Relaxed structures from a DFT study of the C54 TiSi2(001) / 6.8 N atoms per nm² / C54 TiSi2(001) junction

They can include metastable forms and reference structures, such as a clean host or a free molecule. Learned potentials proposed many of the starting structures, and made any amorphous part.

The stack (4 N, 60 Si and 30 Ti atoms), relaxed in r2SCAN under constraints:
94
Lattice="8.2279 0 0 -4.1139 7.1682 0 0 0 35" pbc="T T F"
Ti 2.057 1.195 6.5
Si 4.834 1.195 6.5
Si 7.508 1.195 6.5
Ti -2.057 3.584 6.5
Si 0.72 3.584 6.5
Si 3.394 3.584 6.5
Si -3.394 5.973 6.5
Si -0.72 5.973 6.5
Ti 2.057 5.973 6.5
Ti 0 0 8.63
Si 2.777 0 8.63
Si 5.451 0 8.63
Si -1.337 2.389 8.63
Si 1.337 2.389 8.63
Ti 4.114 2.389 8.63
Ti 0 4.779 8.63
Si 2.777 4.779 8.63
Si 5.451 4.779 8.63
Si 0.737 1.181 10.755
Si 3.377 1.201 10.765
Ti 6.177 1.195 10.798
Si -0.736 3.604 10.783
Ti 2.048 3.605 10.756
Si 4.854 3.578 10.8
Ti -2.063 5.972 10.8
Si 0.73 5.982 10.764
Si 3.364 5.984 10.805
Ti 4.102 0.03 12.946
Ti 0.032 2.379 12.882
Si 2.807 2.434 12.855
Si -1.332 4.744 12.939
Si 1.35 4.806 12.902
Ti 4.145 4.801 12.95
Si -2.858 7.152 12.94
Si 5.451 2.401 12.959
Si 2.794 7.138 12.983
N -0.082 2.256 14.915
Si 3.639 3.417 14.949
N -0.152 7.124 14.924
Ti 2.041 1.301 15.015
Si 0.615 3.839 14.966
Si -3.449 6.022 15.226
Ti -2.024 3.572 15.329
Ti 1.993 5.947 15.306
Si 7.451 0.853 15.645
Si 4.769 1.403 15.563
N 2.135 3.657 15.797
Si -0.615 5.658 15.777
N 1.994 1.165 17.048
Ti 6.103 1.188 17.735
Si 4.8 3.691 17.698
Si 3.403 5.904 17.705
Ti -2.138 6.072 17.743
Ti 2.009 3.532 17.791
Si -0.768 3.584 17.778
Si 0.651 6.023 17.783
Si 3.517 1.082 17.927
Si 0.464 1.345 17.908
Si 5.391 0.005 19.928
Ti 4.065 2.438 19.934
Si 6.827 2.43 19.911
Ti -0.05 4.792 19.936
Si 2.744 4.805 19.93
Si 5.388 4.793 19.895
Ti 4.038 7.154 19.925
Si 2.715 0.011 19.975
Si 1.292 2.396 19.997
Ti 2.005 1.209 22.106
Si 4.793 1.22 22.068
Si 7.443 1.217 22.064
Si 0.677 3.608 22.078
Si 3.322 3.606 22.077
Ti 6.116 3.606 22.066
Si -3.433 5.99 22.069
Si -0.785 5.984 22.075
Ti 2.005 5.994 22.074
Si 1.285 0.019 24.22
Ti 4.062 0.019 24.22
Si 6.838 0.019 24.22
Ti -0.052 2.408 24.22
Si 2.724 2.408 24.22
Si 5.399 2.408 24.22
Si -1.389 4.797 24.22
Si 1.285 4.797 24.22
Ti 4.062 4.797 24.22
Si 0.668 1.213 26.35
Si 3.342 1.213 26.35
Ti 6.118 1.213 26.35
Si -0.772 3.603 26.35
Ti 2.005 3.603 26.35
Si 4.781 3.603 26.35
Ti -2.109 5.992 26.35
Si 0.668 5.992 26.35
Si 3.342 5.992 26.35

The stack (4 N, 60 Si and 30 Ti atoms), relaxed in r2SCAN under constraints:
94
Lattice="8.2279 0 0 -4.1139 7.1682 0 0 0 35" pbc="T T F"
Ti 2.057 1.195 6.5
Si 4.834 1.195 6.5
Si 7.508 1.195 6.5
Ti -2.057 3.584 6.5
Si 0.72 3.584 6.5
Si 3.394 3.584 6.5
Si -3.394 5.973 6.5
Si -0.72 5.973 6.5
Ti 2.057 5.973 6.5
Ti 0 0 8.63
Si 2.777 0 8.63
Si 5.451 0 8.63
Si -1.337 2.389 8.63
Si 1.337 2.389 8.63
Ti 4.114 2.389 8.63
Ti 0 4.779 8.63
Si 2.777 4.779 8.63
Si 5.451 4.779 8.63
Ti -2.057 5.967 10.739
Si 0.726 1.206 10.782
Si 3.372 1.199 10.773
Ti 6.166 1.201 10.794
Si -0.723 3.571 10.793
Ti 2.062 3.585 10.776
Si 4.858 3.579 10.776
Si 0.736 5.963 10.785
Si 3.378 5.986 10.778
Si -2.743 7.162 12.841
Ti 4.141 0.035 12.908
Si 6.886 0.023 12.933
Si 2.804 2.411 12.924
Si 1.329 4.735 12.926
Si -1.378 4.763 12.874
Ti 4.094 4.756 12.901
Ti 0.002 2.377 12.969
Si 5.448 2.392 12.995
Si -0.532 5.824 14.88
Si 4.654 6.145 14.892
Ti 2.075 1.149 15.054
Si 3.496 3.519 15.129
Si 0.605 3.629 15.148
Ti 2.061 5.945 15.088
Si 7.51 1.14 15.177
Si 4.817 1.293 15.168
Ti -2.075 3.704 15.234
N -2.048 5.959 15.746
N 2.044 1.267 17.05
N 2.041 5.909 17.07
Ti 2.035 3.534 17.306
Ti 6.153 1.053 17.512
Si -0.672 3.432 17.489
Si 4.738 3.633 17.488
Ti -2.051 5.963 17.744
Si 3.607 1.032 17.802
Si 0.452 1.273 17.793
Si 3.607 5.774 17.867
Si 0.518 6.055 17.917
N 2.029 3.502 19.317
Si 6.83 2.375 19.767
Si 2.737 0.002 19.949
Ti 4.033 2.415 19.876
Ti 0.017 4.663 19.913
Si 5.448 4.693 19.853
Si 1.376 7.11 19.934
Ti 4.108 7.13 19.928
Si 1.109 2.251 20.125
Si 2.906 4.814 20.102
Si 4.823 1.159 22.044
Ti 2.033 1.128 22.134
Si 7.433 1.16 22.08
Si 3.373 3.512 22.139
Ti 6.153 3.527 22.057
Si 0.695 3.555 22.144
Si -3.369 5.903 22.081
Si -0.753 5.924 22.056
Ti 2.035 5.944 22.126
Ti -0.022 2.34 24.243
Si 2.755 2.34 24.243
Si 5.429 2.34 24.243
Si -1.359 4.729 24.243
Si 1.315 4.729 24.243
Ti 4.092 4.729 24.243
Si -2.799 7.119 24.243
Ti -0.022 7.119 24.243
Si 2.755 7.119 24.243
Si 0.698 1.145 26.374
Si 3.372 1.145 26.374
Ti 6.149 1.145 26.374
Si -0.742 3.535 26.374
Ti 2.035 3.535 26.374
Si 4.812 3.535 26.374
Ti -2.079 5.924 26.374
Si 0.698 5.924 26.374
Si 3.372 5.924 26.374

The stack (4 N, 60 Si and 30 Ti atoms), relaxed in r2SCAN under constraints:
94
Lattice="8.2279 0 0 -4.1139 7.1682 0 0 0 35" pbc="T T F"
Ti 2.057 1.195 6.5
Si 4.834 1.195 6.5
Si 7.508 1.195 6.5
Ti -2.057 3.584 6.5
Si 0.72 3.584 6.5
Si 3.394 3.584 6.5
Si -3.394 5.973 6.5
Si -0.72 5.973 6.5
Ti 2.057 5.973 6.5
Ti 0 0 8.63
Si 2.777 0 8.63
Si 5.451 0 8.63
Si -1.337 2.389 8.63
Si 1.337 2.389 8.63
Ti 4.114 2.389 8.63
Ti 0 4.779 8.63
Si 2.777 4.779 8.63
Si 5.451 4.779 8.63
Si 0.724 5.966 10.749
Si 0.727 1.188 10.776
Si 3.364 1.219 10.77
Ti 6.154 1.198 10.799
Si -0.724 3.576 10.766
Ti 2.05 3.581 10.766
Si 4.844 3.605 10.815
Ti -2.056 5.97 10.755
Si 3.386 5.954 10.803
Si 1.365 4.791 12.843
Si 1.355 0.009 12.894
Ti 4.113 0.002 12.852
Si 7 0.04 12.894
Ti 0.019 2.378 12.901
Si -1.374 4.77 12.869
Si 2.796 2.416 12.96
Si 5.432 2.403 12.98
Ti 4.151 4.79 13.049
Si 0.805 3.607 14.93
Si -0.878 5.954 14.894
N 0.487 6.981 14.896
Ti 2.176 6.005 14.986
Ti 1.819 1.367 15.106
Si 7.393 1.228 15.163
Si 4.537 1.49 15.195
Ti 6.051 3.485 15.277
Si 3.183 3.602 15.272
Si 4.73 5.703 15.445
N -0.42 4.527 15.724
N -2.051 6.709 15.895
N 1.76 5.905 16.976
Si 6.614 2.244 17.545
Ti 3.819 2.279 17.529
Si 2.43 0.005 17.588
Si 1.016 2.21 17.559
Si 5.144 4.591 17.587
Ti 3.657 7.021 17.551
Ti -0.186 4.629 17.684
Si 2.628 4.574 17.724
Si 0.793 7.12 17.804
Si 0.444 1.063 19.725
Si 4.557 3.457 19.746
Ti -2.34 5.864 19.705
Si 3.078 1.114 19.79
Ti 5.886 1.1 19.768
Ti 1.738 3.45 19.768
Si -1.037 3.459 19.771
Si 3.119 5.862 19.796
Si 0.428 5.853 19.855
Ti -0.285 2.27 21.891
Si 2.498 2.284 21.899
Si 5.149 2.282 21.898
Si -1.615 4.669 21.882
Si 1.059 4.657 21.92
Ti 3.836 4.66 21.897
Si -3.066 7.054 21.879
Ti -0.291 7.062 21.92
Si 2.491 7.052 21.902
Ti 1.776 1.08 24.043
Si 4.553 1.08 24.043
Si 7.227 1.08 24.043
Si 0.439 3.469 24.043
Si 3.113 3.469 24.043
Ti 5.89 3.469 24.043
Si -1.001 5.859 24.043
Ti 1.776 5.859 24.043
Si 4.553 5.859 24.043
Si 1.056 2.274 26.173
Ti 3.833 2.274 26.173
Si 6.61 2.274 26.173
Ti -0.281 4.664 26.173
Si 2.496 4.664 26.173
Si 5.17 4.664 26.173
Si -1.618 7.053 26.173
Si 1.056 7.053 26.173
Ti 3.833 7.053 26.173

The stack (4 N, 58 Si and 29 Ti atoms), relaxed in r2SCAN under constraints:
91
Lattice="8.2279 0 0 -4.1139 7.1682 0 0 0 35" pbc="T T F"
Ti 2.057 1.195 6.5
Si 4.834 1.195 6.5
Si 7.508 1.195 6.5
Ti -2.057 3.584 6.5
Si 0.72 3.584 6.5
Si 3.394 3.584 6.5
Si -3.394 5.973 6.5
Si -0.72 5.973 6.5
Ti 2.057 5.973 6.5
Ti 0 0 8.63
Si 2.777 0 8.63
Si 5.451 0 8.63
Si -1.337 2.389 8.63
Si 1.337 2.389 8.63
Ti 4.114 2.389 8.63
Ti 0 4.779 8.63
Si 2.777 4.779 8.63
Si 5.451 4.779 8.63
Si 0.736 1.186 10.775
Si 3.381 1.197 10.775
Ti 6.176 1.201 10.77
Si -0.723 3.581 10.777
Ti 2.055 3.583 10.773
Si 4.848 3.592 10.776
Ti -2.051 5.961 10.764
Si 0.735 5.976 10.784
Si 3.377 5.975 10.781
Ti 4.125 0.027 12.923
Si 6.888 0.022 12.911
Ti 0.007 2.38 12.908
Si 2.809 2.402 12.913
Si 5.473 2.409 12.931
Si -1.408 4.731 12.91
Si 1.34 4.771 12.907
Ti 4.095 4.765 12.929
Si -2.765 7.133 12.889
Si -0.586 5.807 14.891
Ti 2.101 1.109 15.049
Si 4.837 1.309 15.041
Si 0.848 3.491 15.039
Si 4.596 6.089 14.994
Si -0.6 1.148 15.054
Si 3.362 3.579 15.141
Ti 1.999 6.011 15.12
Ti -1.999 3.596 15.247
N -2.075 5.98 15.92
N 2.049 1.158 17.227
Ti 6.192 1.197 17.187
Si 0.415 2.149 17.229
Si 3.635 2.108 17.187
N -1.491 3.306 17.201
Ti 0.163 4.748 17.166
Si 3.414 5.266 17.155
N 1.838 6.137 17.153
Si -2.039 6.531 17.592
Ti -1.981 3.597 19.1
Si 3.444 3.594 19.202
Ti 2.058 6.013 19.213
Si -0.667 1.201 19.327
Si 4.835 1.236 19.338
Si 0.93 3.584 19.325
Si 4.727 5.894 19.261
Si -0.543 6.17 19.329
Ti 2.1 1.246 19.411
Ti 0.075 0.027 21.421
Si 5.53 0.053 21.443
Si -1.299 2.433 21.397
Ti 4.167 2.437 21.448
Si -2.716 4.809 21.422
Ti 0.046 4.814 21.434
Si 2.862 4.802 21.415
Si 2.827 0.028 21.484
Si 1.361 2.451 21.49
Si 0.785 1.233 23.599
Si 3.459 1.233 23.599
Ti 6.236 1.233 23.599
Si -0.655 3.623 23.599
Ti 2.122 3.623 23.599
Si 4.899 3.623 23.599
Ti -1.992 6.012 23.599
Si 0.785 6.012 23.599
Si 3.459 6.012 23.599
Si 1.402 0.039 25.73
Ti 4.179 0.039 25.73
Si 6.956 0.039 25.73
Ti 0.065 2.428 25.73
Si 2.842 2.428 25.73
Si 5.516 2.428 25.73
Si -1.272 4.817 25.73
Si 1.402 4.817 25.73
Ti 4.179 4.817 25.73

The stack (4 N, 64 Si and 32 Ti atoms), relaxed in r2SCAN under constraints:
100
Lattice="8.2279 0 0 -4.1139 7.1682 0 0 0 35" pbc="T T F"
Ti 2.057 1.195 6.5
Si 4.834 1.195 6.5
Si 7.508 1.195 6.5
Ti -2.057 3.584 6.5
Si 0.72 3.584 6.5
Si 3.394 3.584 6.5
Si -3.394 5.973 6.5
Si -0.72 5.973 6.5
Ti 2.057 5.973 6.5
Ti 0 0 8.63
Si 2.777 0 8.63
Si 5.451 0 8.63
Si -1.337 2.389 8.63
Si 1.337 2.389 8.63
Ti 4.114 2.389 8.63
Ti 0 4.779 8.63
Si 2.777 4.779 8.63
Si 5.451 4.779 8.63
Si 3.377 5.991 10.745
Si 0.715 1.216 10.768
Si 3.39 1.189 10.784
Ti 6.161 1.204 10.791
Si -0.73 3.578 10.809
Ti 2.068 3.59 10.768
Si 4.865 3.557 10.771
Ti -2.051 5.948 10.761
Si 0.709 5.985 10.79
Si 1.342 0.01 12.803
Ti 4.108 4.788 12.821
Si 2.791 2.388 12.866
Si 1.324 4.815 12.891
Si 2.764 7.154 12.903
Ti 4.122 0.01 12.952
Ti 0.013 2.38 12.975
Si 5.488 2.417 13.008
Si -1.345 4.761 12.96
Si -3.314 6.002 14.904
Si -0.53 0.964 15.04
Ti 2.07 1.095 15.03
Si 0.935 3.591 15.015
Si 3.488 3.749 14.999
Si 4.978 1.216 15.102
Si -0.692 5.949 15.13
Ti 2.051 5.981 15.142
Ti -1.852 3.545 15.328
N 3.576 2.214 15.853
N 4.652 4.668 16.121
Si 0.5 2.115 17.223
N -1.121 3.105 17.234
Ti 0.281 4.738 17.237
N 2.272 5.949 17.201
Ti 6.411 0.962 17.254
Si -1.495 6.764 17.383
Si 3.961 1.797 17.547
Si 3.829 5.092 17.567
Ti -1.767 3.474 19.174
Si 3.599 3.486 19.293
Ti 2.279 5.926 19.335
Si -3.132 6.022 19.313
Si -0.352 1.006 19.405
Ti 2.294 1.161 19.403
Si 1.07 3.51 19.403
Si -0.476 5.866 19.398
Si 5.209 1.135 19.489
Ti 0.24 2.328 21.511
Si 5.715 2.357 21.515
Si -1.096 4.679 21.493
Si 1.574 4.726 21.528
Ti 4.364 4.704 21.491
Si -2.547 7.113 21.538
Ti 0.246 7.101 21.507
Si 3.026 7.092 21.532
Si 3.054 2.321 21.551
Si 3.632 1.126 23.65
Si -0.484 3.523 23.642
Si 5.08 3.528 23.648
Ti -1.812 5.896 23.642
Si 0.974 5.908 23.647
Si 3.633 5.899 23.647
Si 0.968 1.126 23.653
Ti 6.419 1.131 23.658
Ti 2.302 3.52 23.655
Si -1.096 2.322 25.793
Si 1.578 2.322 25.793
Ti 4.355 2.322 25.793
Si -2.536 4.712 25.793
Ti 0.241 4.712 25.793
Si 3.018 4.712 25.793
Ti -3.873 7.101 25.793
Si -1.096 7.101 25.793
Si 1.578 7.101 25.793
Si -0.479 1.128 27.924
Ti 2.298 1.128 27.924
Si 5.075 1.128 27.924
Ti -1.816 3.517 27.924
Si 0.961 3.517 27.924
Si 3.635 3.517 27.924
Si -3.153 5.906 27.924
Si -0.479 5.906 27.924
Ti 2.298 5.906 27.924

The stack (4 N, 62 Si and 31 Ti atoms), relaxed in r2SCAN under constraints:
97
Lattice="8.2279 0 0 -4.1139 7.1682 0 0 0 35" pbc="T T F"
Ti 2.057 1.195 6.5
Si 4.834 1.195 6.5
Si 7.508 1.195 6.5
Ti -2.057 3.584 6.5
Si 0.72 3.584 6.5
Si 3.394 3.584 6.5
Si -3.394 5.973 6.5
Si -0.72 5.973 6.5
Ti 2.057 5.973 6.5
Ti 0 0 8.63
Si 2.777 0 8.63
Si 5.451 0 8.63
Si -1.337 2.389 8.63
Si 1.337 2.389 8.63
Ti 4.114 2.389 8.63
Ti 0 4.779 8.63
Si 2.777 4.779 8.63
Si 5.451 4.779 8.63
Si 0.729 1.194 10.769
Si 3.403 1.163 10.807
Ti 6.175 1.19 10.757
Si -0.751 3.606 10.782
Ti 2.049 3.58 10.787
Si 4.846 3.562 10.791
Ti -2.069 5.976 10.758
Si 0.701 6.006 10.8
Si 3.388 5.962 10.754
Si 1.38 0.022 12.88
Si 2.774 2.343 12.902
Ti 0.039 2.424 12.898
Si 5.43 2.386 12.902
Si -1.325 4.791 12.899
Si 1.322 4.81 12.907
Ti 4.109 4.779 12.894
Si 2.717 7.104 12.853
Ti 4.119 0.014 13.127
Si 7.441 1.118 14.783
Si 3.515 3.381 15
Si 0.541 3.885 15.007
Si -3.225 5.971 14.959
Ti 2.043 1.157 15.125
Ti 6.168 3.49 15.097
Ti 2.372 5.746 15.087
N 3.904 0.093 15.334
Si -1.002 5.791 16.024
N 6.386 1.744 16.079
Si 5.09 0.663 16.56
Si 4.413 4.552 16.919
N 1.955 6.398 16.875
Ti 8.056 0.11 16.969
N 1.395 1.412 16.98
Si 1.67 3.158 17.044
Si -1.025 5.831 18.517
Si 4.48 1.268 18.768
Ti 1.855 5.972 18.792
Ti 1.693 1.201 18.922
Si 3.267 3.436 18.874
Si 0.283 3.808 18.939
Ti 5.873 3.538 18.957
Si 4.678 5.939 18.968
Si 7.121 1.176 19.097
Ti -0.319 7.144 20.935
Ti 3.82 4.746 21.028
Si 1.059 4.791 21.038
Ti -0.282 2.405 21.071
Si 2.468 2.384 21.065
Si 5.138 2.351 21.072
Si -1.618 4.781 21.058
Si 2.463 7.116 21.074
Si -3.078 7.154 21.086
Si 0.416 1.172 23.189
Si 3.09 1.166 23.154
Ti 5.865 1.166 23.193
Si -1.042 3.585 23.178
Ti 1.741 3.572 23.184
Si 4.536 3.553 23.178
Si 3.085 5.938 23.184
Ti -2.363 5.954 23.199
Si 0.415 5.971 23.161
Si 1.025 2.369 25.327
Ti 3.802 2.369 25.327
Si 6.579 2.369 25.327
Ti -0.312 4.759 25.327
Si 2.465 4.759 25.327
Si 5.139 4.759 25.327
Si -1.649 7.148 25.327
Si 1.025 7.148 25.327
Ti 3.802 7.148 25.327
Ti 1.745 1.174 27.457
Si 4.522 1.174 27.457
Si 7.196 1.174 27.457
Si 0.408 3.564 27.457
Si 3.082 3.564 27.457
Ti 5.859 3.564 27.457
Si -1.032 5.953 27.457
Ti 1.745 5.953 27.457
Si 4.522 5.953 27.457

One of the parted halves (2 N, 30 Si and 15 Ti atoms), relaxed in r2SCAN with the first 18 atoms held:
47
Lattice="8.2279 0 0 -4.1139 7.1682 0 0 0 35" pbc="T T F"
Ti 2.057 1.195 6.5
Si 4.834 1.195 6.5
Si 7.508 1.195 6.5
Ti -2.057 3.584 6.5
Si 0.72 3.584 6.5
Si 3.394 3.584 6.5
Si -3.394 5.973 6.5
Si -0.72 5.973 6.5
Ti 2.057 5.973 6.5
Ti 0 0 8.63
Si 2.777 0 8.63
Si 5.451 0 8.63
Si -1.337 2.389 8.63
Si 1.337 2.389 8.63
Ti 4.114 2.389 8.63
Ti 0 4.779 8.63
Si 2.777 4.779 8.63
Si 5.451 4.779 8.63
Si 0.738 1.192 10.763
Si 3.386 1.191 10.801
Ti 6.178 1.196 10.766
Si -0.719 3.587 10.764
Ti 2.058 3.584 10.783
Si 4.834 3.58 10.763
Ti -2.064 5.972 10.766
Si 0.728 5.978 10.801
Si 3.376 5.976 10.762
Si 1.334 0.004 12.903
Ti 0.013 2.377 12.882
Si 2.808 2.417 12.943
Si 5.462 2.401 12.877
Si -1.346 4.769 12.877
Si 1.308 4.754 12.939
Ti 4.106 4.792 12.878
Si 2.782 7.164 12.901
Ti 4.116 0.001 12.975
Ti 2.07 1.208 15.036
Si 5.063 1.241 15.033
Si -0.949 5.933 15.031
Ti 2.037 5.962 15.035
Si 7.556 1.069 15.052
Si 0.803 3.502 15.064
Ti -2.054 3.586 15.073
Si 3.32 3.675 15.064
Si -3.446 6.093 15.054
N 4.376 2.576 15.918
N -0.254 4.601 15.917

One of the parted halves (2 N, 30 Si and 15 Ti atoms), relaxed in r2SCAN with the first 18 atoms held:
47
Lattice="8.2279 0 0 -4.1139 7.1682 0 0 0 35" pbc="T T F"
Si 1.358 0.053 24.275
Ti 4.135 0.053 24.275
Si 6.912 0.053 24.275
Ti 0.021 2.442 24.275
Si 2.798 2.442 24.275
Si 5.472 2.442 24.275
Si -1.316 4.832 24.275
Si 1.358 4.832 24.275
Ti 4.135 4.832 24.275
Si 0.741 1.248 26.406
Si 3.415 1.248 26.406
Ti 6.192 1.248 26.406
Si -0.699 3.637 26.406
Ti 2.078 3.637 26.406
Si 4.855 3.637 26.406
Ti -2.036 6.026 26.406
Si 0.741 6.026 26.406
Si 3.415 6.026 26.406
N 4.378 5 16.992
N -0.239 7.035 16.988
Si 0.694 1.373 17.848
Si -0.639 3.517 17.849
Si 0.816 5.938 17.846
Ti -2.037 6.028 17.831
Si 3.337 6.112 17.846
Si 3.189 1.204 17.872
Ti 6.182 1.235 17.872
Ti 2.104 3.655 17.868
Si 5.088 3.678 17.877
Ti 4.137 2.441 19.931
Si 2.788 0.043 20.027
Si 5.442 0.026 19.964
Ti 0.012 0.066 20.024
Si -1.307 2.441 20.002
Si 1.356 2.448 20.001
Si -2.745 4.841 20.028
Ti 0.031 4.818 20.027
Si 2.827 4.855 19.969
Si -0.717 1.25 22.143
Ti 2.071 1.246 22.139
Si 4.864 1.252 22.104
Ti -2.028 3.638 22.14
Si 0.759 3.634 22.144
Si 3.409 3.632 22.105
Si -3.372 6.023 22.142
Si -0.699 6.031 22.143
Ti 2.079 6.026 22.123

One of the parted halves (3 N, 30 Si and 15 Ti atoms), relaxed in r2SCAN with the first 18 atoms held:
48
Lattice="8.2279 0 0 -4.1139 7.1682 0 0 0 35" pbc="T T F"
Ti 2.057 1.195 6.5
Si 4.834 1.195 6.5
Si 7.508 1.195 6.5
Ti -2.057 3.584 6.5
Si 0.72 3.584 6.5
Si 3.394 3.584 6.5
Si -3.394 5.973 6.5
Si -0.72 5.973 6.5
Ti 2.057 5.973 6.5
Ti 0 0 8.63
Si 2.777 0 8.63
Si 5.451 0 8.63
Si -1.337 2.389 8.63
Si 1.337 2.389 8.63
Ti 4.114 2.389 8.63
Ti 0 4.779 8.63
Si 2.777 4.779 8.63
Si 5.451 4.779 8.63
Si 0.728 1.186 10.778
Si 3.387 1.198 10.772
Ti 6.171 1.196 10.772
Si -0.728 3.589 10.77
Ti 2.057 3.585 10.775
Si 4.842 3.576 10.78
Ti -2.057 5.974 10.773
Si 0.729 5.965 10.782
Si 3.385 5.978 10.771
Si 6.894 0.009 12.895
Ti -0.008 2.38 12.888
Si 2.779 2.394 12.898
Si 5.448 2.374 12.932
Si -1.337 4.783 12.897
Si 1.335 4.763 12.939
Ti 4.102 4.769 12.892
Si -2.776 7.155 12.931
Ti -0.009 7.156 12.895
Si 4.997 1.117 15.043
Si -3.233 5.899 15.036
Ti 2.162 1.206 15.084
Si 7.432 1.225 15.053
Si 0.875 3.501 15.051
Ti -1.96 3.595 15.085
Si 3.309 3.606 15.061
Si -0.803 5.99 15.063
Ti 2.179 5.992 15.082
N 3.974 2.229 15.895
N -0.166 4.599 15.899
N 3.975 7.014 15.89

One of the parted halves (1 N, 30 Si and 15 Ti atoms), relaxed in r2SCAN with the first 18 atoms held:
46
Lattice="8.2279 0 0 -4.1139 7.1682 0 0 0 35" pbc="T T F"
Si 1.358 0.053 24.275
Ti 4.135 0.053 24.275
Si 6.912 0.053 24.275
Ti 0.021 2.442 24.275
Si 2.798 2.442 24.275
Si 5.472 2.442 24.275
Si -1.316 4.832 24.275
Si 1.358 4.832 24.275
Ti 4.135 4.832 24.275
Si 0.741 1.248 26.406
Si 3.415 1.248 26.406
Ti 6.192 1.248 26.406
Si -0.699 3.637 26.406
Ti 2.078 3.637 26.406
Si 4.855 3.637 26.406
Ti -2.036 6.026 26.406
Si 0.741 6.026 26.406
Si 3.415 6.026 26.406
N 4.136 4.834 17.016
Si 3.362 1.076 17.849
Si 0.799 1.414 17.849
Si -0.688 3.565 17.84
Si 0.732 6.094 17.836
Ti 6.192 1.248 17.877
Si 5.008 3.617 17.91
Ti 2.193 3.66 17.881
Ti -2.15 6.004 17.88
Si 3.263 6.05 17.909
Si 2.792 0.03 20.006
Si 5.455 0.039 19.997
Ti 0.03 0.067 19.97
Ti 4.129 2.427 19.968
Si -1.296 2.455 19.998
Si 1.365 2.464 20.006
Si -2.749 4.82 20.023
Ti 0.023 4.83 19.985
Si 2.793 4.843 20.022
Ti 2.079 1.247 22.134
Si 7.514 1.24 22.129
Si 4.872 1.254 22.128
Ti -2.035 3.636 22.14
Si 0.751 3.639 22.138
Si 3.414 3.633 22.129
Si -3.371 6.029 22.13
Si -0.707 6.023 22.138
Ti 2.078 6.026 22.14

One of the parted halves (1 N, 30 Si and 15 Ti atoms), relaxed in r2SCAN with the first 18 atoms held:
46
Lattice="8.2279 0 0 -4.1139 7.1682 0 0 0 35" pbc="T T F"
Ti 2.057 1.195 6.5
Si 4.834 1.195 6.5
Si 7.508 1.195 6.5
Ti -2.057 3.584 6.5
Si 0.72 3.584 6.5
Si 3.394 3.584 6.5
Si -3.394 5.973 6.5
Si -0.72 5.973 6.5
Ti 2.057 5.973 6.5
Ti 0 0 8.63
Si 2.777 0 8.63
Si 5.451 0 8.63
Si -1.337 2.389 8.63
Si 1.337 2.389 8.63
Ti 4.114 2.389 8.63
Ti 0 4.779 8.63
Si 2.777 4.779 8.63
Si 5.451 4.779 8.63
Si 0.738 1.201 10.778
Si 3.38 1.187 10.777
Ti 6.172 1.195 10.771
Si -0.72 3.58 10.776
Ti 2.059 3.583 10.766
Si 4.845 3.586 10.768
Ti -2.056 5.974 10.766
Si 0.724 5.977 10.775
Si 3.387 5.971 10.768
Ti 4.126 0.014 12.935
Ti -0.003 2.376 12.937
Si 2.799 2.401 12.908
Si 5.461 2.411 12.9
Si -1.339 4.791 12.884
Si 1.347 4.77 12.882
Ti 4.118 4.778 12.921
Si 2.772 7.147 12.898
Si -2.791 7.154 12.911
Ti 2.061 1.193 15.029
Ti -1.935 3.606 15.026
Si 0.881 3.566 14.994
Si -0.866 5.997 14.996
Ti 1.951 5.952 15.023
Si 7.464 1.026 15.054
Si 4.899 1.357 15.057
Si 3.413 3.508 15.065
Si -3.4 6.037 15.072
N 0.006 4.78 15.89

One of the parted halves (3 N, 30 Si and 15 Ti atoms), relaxed in r2SCAN with the first 18 atoms held:
48
Lattice="8.2279 0 0 -4.1139 7.1682 0 0 0 35" pbc="T T F"
Si 1.358 0.053 24.275
Ti 4.135 0.053 24.275
Si 6.912 0.053 24.275
Ti 0.021 2.442 24.275
Si 2.798 2.442 24.275
Si 5.472 2.442 24.275
Si -1.316 4.832 24.275
Si 1.358 4.832 24.275
Ti 4.135 4.832 24.275
Si 0.741 1.248 26.406
Si 3.415 1.248 26.406
Ti 6.192 1.248 26.406
Si -0.699 3.637 26.406
Ti 2.078 3.637 26.406
Si 4.855 3.637 26.406
Ti -2.036 6.026 26.406
Si 0.741 6.026 26.406
Si 3.415 6.026 26.406
N 6.343 3.155 16.935
N 4.095 4.913 17.028
N -0.347 6.964 16.982
Si 3.209 1.213 17.845
Si 0.759 1.285 17.844
Si -0.409 3.442 17.828
Ti 2.232 3.696 17.839
Si 0.782 5.925 17.83
Ti -2.082 6.071 17.828
Ti 6.254 1.291 17.852
Si 4.975 3.686 17.856
Si 3.282 6.182 17.87
Ti 4.155 2.436 19.934
Si 2.794 0.049 20.024
Si 5.44 0.021 19.956
Si -1.279 2.44 20.02
Si 1.394 2.444 19.969
Si -2.73 4.827 19.987
Ti 0.005 4.816 20.02
Si 2.816 4.868 20.005
Ti 0.038 0.057 20.053
Ti 2.072 1.248 22.139
Si 4.873 1.245 22.101
Si 7.507 1.249 22.142
Ti -2.029 3.639 22.137
Si 0.756 3.631 22.133
Si 3.406 3.631 22.109
Si -3.367 6.01 22.143
Si -0.703 6.031 22.14
Ti 2.076 6.026 22.132

One of the parted halves (2 N, 30 Si and 15 Ti atoms), relaxed in r2SCAN with the first 18 atoms held:
47
Lattice="8.2279 0 0 -4.1139 7.1682 0 0 0 35" pbc="T T F"
Ti 2.057 1.195 6.5
Si 4.834 1.195 6.5
Si 7.508 1.195 6.5
Ti -2.057 3.584 6.5
Si 0.72 3.584 6.5
Si 3.394 3.584 6.5
Si -3.394 5.973 6.5
Si -0.72 5.973 6.5
Ti 2.057 5.973 6.5
Ti 0 0 8.63
Si 2.777 0 8.63
Si 5.451 0 8.63
Si -1.337 2.389 8.63
Si 1.337 2.389 8.63
Ti 4.114 2.389 8.63
Ti 0 4.779 8.63
Si 2.777 4.779 8.63
Si 5.451 4.779 8.63
Si 0.728 1.199 10.801
Si 3.376 1.197 10.763
Ti 6.164 1.193 10.766
Si -0.729 3.58 10.801
Ti 2.064 3.585 10.766
Si 4.852 3.582 10.763
Ti -2.057 5.973 10.783
Si 0.72 5.969 10.763
Si 3.394 5.977 10.763
Ti 4.103 0.013 12.88
Si 2.781 2.386 12.903
Si 5.446 2.393 12.902
Si -1.307 4.805 12.94
Si 1.348 4.789 12.878
Ti 4.124 4.765 12.881
Si -2.807 7.142 12.94
Si 2.766 7.157 12.877
Ti -0.001 2.389 12.975
Ti 2.042 1.181 15.035
Si 7.28 1.151 15.031
Ti -2.039 3.596 15.034
Si 0.948 3.626 15.032
Si 4.785 1.317 15.053
Si 3.444 3.461 15.054
Si -3.316 5.887 15.062
Ti 2.057 5.973 15.074
Si -0.798 6.059 15.063
N 0.256 4.959 15.917
N 3.856 6.985 15.917
